Relaxed structures from a DFT study of C2H5 adsorbed on Al-terminated RuAl(100)

They can include metastable forms and reference structures, such as a clean host or a free molecule. Learned potentials proposed many of the starting structures, and made any amorphous part.

A slab (Al48C2H5Ru36), relaxed in rev-vdW-DF2 with the first 48 atoms held:
91
Lattice="10.7907 0 0 -4.1503 9.9606 0 0 0 25" pbc="T T F"
Al 0 0 6
Al 4.15 0.83 6
Al 8.3 1.66 6
Al 1.66 2.49 6
Al 5.81 3.32 6
Al -0.83 4.15 6
Al 3.32 4.98 6
Al 7.471 5.81 6
Al 0.83 6.64 6
Al 4.98 7.471 6
Al -1.66 8.3 6
Al 2.49 9.131 6
Ru 2.075 0.415 7.496
Ru 6.225 1.245 7.496
Ru -0.415 2.075 7.496
Ru 3.735 2.905 7.496
Ru 7.886 3.735 7.496
Ru 1.245 4.565 7.496
Ru 5.395 5.395 7.496
Ru -1.245 6.225 7.496
Ru 2.905 7.056 7.496
Ru 7.055 7.886 7.496
Ru 0.415 8.716 7.496
Ru 4.565 9.546 7.496
Al 0 0 8.993
Al 4.15 0.83 8.993
Al 8.3 1.66 8.993
Al 1.66 2.49 8.993
Al 5.81 3.32 8.993
Al -0.83 4.15 8.993
Al 3.32 4.98 8.993
Al 7.471 5.81 8.993
Al 0.83 6.64 8.993
Al 4.98 7.471 8.993
Al -1.66 8.3 8.993
Al 2.49 9.131 8.993
Ru 2.075 0.415 10.489
Ru 6.225 1.245 10.489
Ru -0.415 2.075 10.489
Ru 3.735 2.905 10.489
Ru 7.886 3.735 10.489
Ru 1.245 4.565 10.489
Ru 5.395 5.395 10.489
Ru -1.245 6.225 10.489
Ru 2.905 7.056 10.489
Ru 7.055 7.886 10.489
Ru 0.415 8.716 10.489
Ru 4.565 9.546 10.489
Al 0 -0.001 11.973
Al 4.161 0.834 11.973
Al 8.3 1.661 11.992
Al 1.65 2.486 11.973
Al 5.811 3.32 11.973
Al -0.833 4.145 11.972
Al 3.321 4.979 11.966
Al 7.471 5.8 11.973
Al 0.83 6.64 11.965
Al 4.98 7.482 11.973
Al -1.662 8.301 11.966
Al 2.494 9.135 11.972
Ru 2.085 0.413 13.527
Ru 6.25 1.251 13.54
Ru -0.44 2.067 13.538
Ru 3.726 2.906 13.529
Ru 7.889 3.711 13.54
Ru 1.244 4.567 13.524
Ru 5.39 5.404 13.528
Ru -1.243 6.226 13.523
Ru 2.904 7.055 13.523
Ru 7.06 7.877 13.529
Ru 0.415 8.713 13.522
Ru 4.563 9.57 13.538
Al 0.002 0 14.787
Al 4.176 0.835 14.788
Al 1.633 2.484 14.784
Al 5.81 3.323 14.784
Al -0.832 4.146 14.791
Al 3.318 4.981 14.795
Al 7.476 5.783 14.788
Al 0.83 6.64 14.794
Al 4.975 7.497 14.788
Al -1.658 8.299 14.795
Al 2.493 9.135 14.788
Al 8.301 1.663 15.099
C 8.299 1.747 17.12
H -1.456 3.669 17.342
H 7.297 2.098 17.436
H 8.39 0.719 17.52
H -0.405 2.253 17.552
C 9.371 2.636 17.753
H 9.271 2.743 18.847

A slab (Al48C2H5Ru36), relaxed in rev-vdW-DF2 with the first 48 atoms held:
91
Lattice="10.7907 0 0 -4.1503 9.9606 0 0 0 25" pbc="T T F"
Al 0 0 6
Al 4.15 0.83 6
Al 8.3 1.66 6
Al 1.66 2.49 6
Al 5.81 3.32 6
Al -0.83 4.15 6
Al 3.32 4.98 6
Al 7.471 5.81 6
Al 0.83 6.64 6
Al 4.98 7.471 6
Al -1.66 8.3 6
Al 2.49 9.131 6
Ru 2.075 0.415 7.496
Ru 6.225 1.245 7.496
Ru -0.415 2.075 7.496
Ru 3.735 2.905 7.496
Ru 7.886 3.735 7.496
Ru 1.245 4.565 7.496
Ru 5.395 5.395 7.496
Ru -1.245 6.225 7.496
Ru 2.905 7.056 7.496
Ru 7.055 7.886 7.496
Ru 0.415 8.716 7.496
Ru 4.565 9.546 7.496
Al 0 0 8.993
Al 4.15 0.83 8.993
Al 8.3 1.66 8.993
Al 1.66 2.49 8.993
Al 5.81 3.32 8.993
Al -0.83 4.15 8.993
Al 3.32 4.98 8.993
Al 7.471 5.81 8.993
Al 0.83 6.64 8.993
Al 4.98 7.471 8.993
Al -1.66 8.3 8.993
Al 2.49 9.131 8.993
Ru 2.075 0.415 10.489
Ru 6.225 1.245 10.489
Ru -0.415 2.075 10.489
Ru 3.735 2.905 10.489
Ru 7.886 3.735 10.489
Ru 1.245 4.565 10.489
Ru 5.395 5.395 10.489
Ru -1.245 6.225 10.489
Ru 2.905 7.056 10.489
Ru 7.055 7.886 10.489
Ru 0.415 8.716 10.489
Ru 4.565 9.546 10.489
Al 0.001 0 11.992
Al 4.14 0.826 11.973
Al 8.3 1.66 11.973
Al 1.657 2.485 11.972
Al 5.811 3.319 11.966
Al -0.83 4.139 11.973
Al 3.32 4.98 11.965
Al 7.47 5.822 11.973
Al 0.828 6.641 11.966
Al 4.983 7.476 11.972
Al -1.661 8.301 11.973
Al 2.501 9.135 11.973
Ru 2.052 0.409 13.539
Ru 6.216 1.246 13.529
Ru -0.413 2.05 13.538
Ru 3.735 2.907 13.523
Ru 7.88 3.744 13.527
Ru 1.247 4.566 13.524
Ru 5.393 5.394 13.522
Ru -1.241 6.217 13.529
Ru 2.905 7.054 13.523
Ru 7.052 7.91 13.54
Ru 0.425 8.714 13.528
Ru 4.589 9.553 13.538
Al 4.123 0.825 14.788
Al 8.3 1.662 14.787
Al 1.657 2.487 14.791
Al 5.808 3.321 14.795
Al -0.825 4.123 14.784
Al 3.32 4.98 14.794
Al 7.465 5.836 14.788
Al 0.832 6.638 14.795
Al 4.983 7.475 14.788
Al -1.658 8.301 14.784
Al 2.516 9.136 14.788
Al 0.003 0.001 15.099
C 0.086 0.031 17.119
H 1.444 1.74 17.341
H -3.345 9.21 17.433
H 5.748 9.669 17.522
H -0.271 2.148 17.552
C 0.481 1.366 17.753
H 0.619 1.316 18.846

A slab (Al48C2H5Ru36), relaxed in rev-vdW-DF2 with the first 48 atoms held:
91
Lattice="10.7907 0 0 -4.1503 9.9606 0 0 0 25" pbc="T T F"
Al 0 0 6
Al 4.15 0.83 6
Al 8.3 1.66 6
Al 1.66 2.49 6
Al 5.81 3.32 6
Al -0.83 4.15 6
Al 3.32 4.98 6
Al 7.471 5.81 6
Al 0.83 6.64 6
Al 4.98 7.471 6
Al -1.66 8.3 6
Al 2.49 9.131 6
Ru 2.075 0.415 7.496
Ru 6.225 1.245 7.496
Ru -0.415 2.075 7.496
Ru 3.735 2.905 7.496
Ru 7.886 3.735 7.496
Ru 1.245 4.565 7.496
Ru 5.395 5.395 7.496
Ru -1.245 6.225 7.496
Ru 2.905 7.056 7.496
Ru 7.055 7.886 7.496
Ru 0.415 8.716 7.496
Ru 4.565 9.546 7.496
Al 0 0 8.993
Al 4.15 0.83 8.993
Al 8.3 1.66 8.993
Al 1.66 2.49 8.993
Al 5.81 3.32 8.993
Al -0.83 4.15 8.993
Al 3.32 4.98 8.993
Al 7.471 5.81 8.993
Al 0.83 6.64 8.993
Al 4.98 7.471 8.993
Al -1.66 8.3 8.993
Al 2.49 9.131 8.993
Ru 2.075 0.415 10.489
Ru 6.225 1.245 10.489
Ru -0.415 2.075 10.489
Ru 3.735 2.905 10.489
Ru 7.886 3.735 10.489
Ru 1.245 4.565 10.489
Ru 5.395 5.395 10.489
Ru -1.245 6.225 10.489
Ru 2.905 7.056 10.489
Ru 7.055 7.886 10.489
Ru 0.415 8.716 10.489
Ru 4.565 9.546 10.489
Al 4.15 0.831 11.973
Al 8.297 1.655 11.972
Al 1.662 2.49 11.966
Al 5.811 3.309 11.973
Al -0.83 4.151 11.965
Al 3.32 4.991 11.973
Al 7.47 5.812 11.966
Al 0.833 6.646 11.972
Al 4.98 7.471 11.973
Al -1.65 8.304 11.973
Al 2.491 9.13 11.992
Al 6.63 9.957 11.973
Ru 2.065 0.416 13.527
Ru 6.228 1.22 13.538
Ru -0.415 2.077 13.522
Ru 3.731 2.913 13.529
Ru 7.887 3.736 13.523
Ru 1.243 4.564 13.523
Ru 5.401 5.386 13.527
Ru -1.244 6.223 13.524
Ru 2.901 7.079 13.539
Ru 7.064 7.885 13.529
Ru 0.44 8.723 13.539
Ru 4.541 9.54 13.54
Al 4.148 0.83 14.787
Al 8.298 1.655 14.788
Al 1.658 2.492 14.795
Al 5.815 3.294 14.788
Al -0.83 4.151 14.794
Al 3.315 5.007 14.787
Al 7.473 5.81 14.795
Al 0.832 6.644 14.791
Al 4.981 7.468 14.784
Al -1.633 8.306 14.785
Al 6.615 9.956 14.788
Al 2.491 9.127 15.099
C 2.498 9.039 17.12
H 1.46 7.119 17.343
H 3.5 8.686 17.431
H 6.561 0.106 17.522
H 0.411 8.536 17.557
C 1.426 8.152 17.755
H 1.528 8.044 18.848

A slab (Al48C2H5Ru36), relaxed in rev-vdW-DF2 with the first 48 atoms held:
91
Lattice="10.7907 0 0 -4.1503 9.9606 0 0 0 25" pbc="T T F"
Al 0 0 6
Al 4.15 0.83 6
Al 8.3 1.66 6
Al 1.66 2.49 6
Al 5.81 3.32 6
Al -0.83 4.15 6
Al 3.32 4.98 6
Al 7.471 5.81 6
Al 0.83 6.64 6
Al 4.98 7.471 6
Al -1.66 8.3 6
Al 2.49 9.131 6
Ru 2.075 0.415 7.496
Ru 6.225 1.245 7.496
Ru -0.415 2.075 7.496
Ru 3.735 2.905 7.496
Ru 7.886 3.735 7.496
Ru 1.245 4.565 7.496
Ru 5.395 5.395 7.496
Ru -1.245 6.225 7.496
Ru 2.905 7.056 7.496
Ru 7.055 7.886 7.496
Ru 0.415 8.716 7.496
Ru 4.565 9.546 7.496
Al 0 0 8.993
Al 4.15 0.83 8.993
Al 8.3 1.66 8.993
Al 1.66 2.49 8.993
Al 5.81 3.32 8.993
Al -0.83 4.15 8.993
Al 3.32 4.98 8.993
Al 7.471 5.81 8.993
Al 0.83 6.64 8.993
Al 4.98 7.471 8.993
Al -1.66 8.3 8.993
Al 2.49 9.131 8.993
Ru 2.075 0.415 10.489
Ru 6.225 1.245 10.489
Ru -0.415 2.075 10.489
Ru 3.735 2.905 10.489
Ru 7.886 3.735 10.489
Ru 1.245 4.565 10.489
Ru 5.395 5.395 10.489
Ru -1.245 6.225 10.489
Ru 2.905 7.056 10.489
Ru 7.055 7.886 10.489
Ru 0.415 8.716 10.489
Ru 4.565 9.546 10.489
Al -0.001 0.011 11.973
Al 4.149 0.831 11.966
Al 8.304 1.665 11.972
Al 1.661 2.49 11.973
Al 5.82 3.324 11.973
Al -0.831 4.151 11.992
Al 3.31 4.976 11.973
Al 7.471 5.81 11.973
Al 0.827 6.635 11.972
Al 4.982 7.47 11.966
Al -1.66 8.289 11.973
Al 2.49 9.131 11.965
Ru 2.081 0.406 13.527
Ru 6.225 1.243 13.523
Ru -0.417 2.101 13.538
Ru 3.745 2.905 13.529
Ru 7.909 3.741 13.54
Ru 1.221 4.558 13.538
Ru 5.385 5.396 13.527
Ru -1.241 6.201 13.54
Ru 2.905 7.057 13.523
Ru 7.052 7.894 13.529
Ru 0.417 8.716 13.522
Ru 4.563 9.545 13.524
Al -0.005 0.027 14.785
Al 4.152 0.829 14.795
Al 8.303 1.663 14.791
Al 1.661 2.488 14.787
Al 5.837 3.326 14.787
Al 3.294 4.975 14.788
Al 7.468 5.81 14.784
Al 0.827 6.636 14.788
Al 4.979 7.473 14.795
Al -1.654 8.275 14.788
Al 2.49 9.131 14.794
Al -0.833 4.149 15.099
C -0.915 4.121 17.12
H 8.507 2.422 17.345
H -1.629 4.907 17.433
H 0.066 4.439 17.521
H -0.571 2.001 17.552
C 9.474 2.789 17.755
H 9.339 2.84 18.849
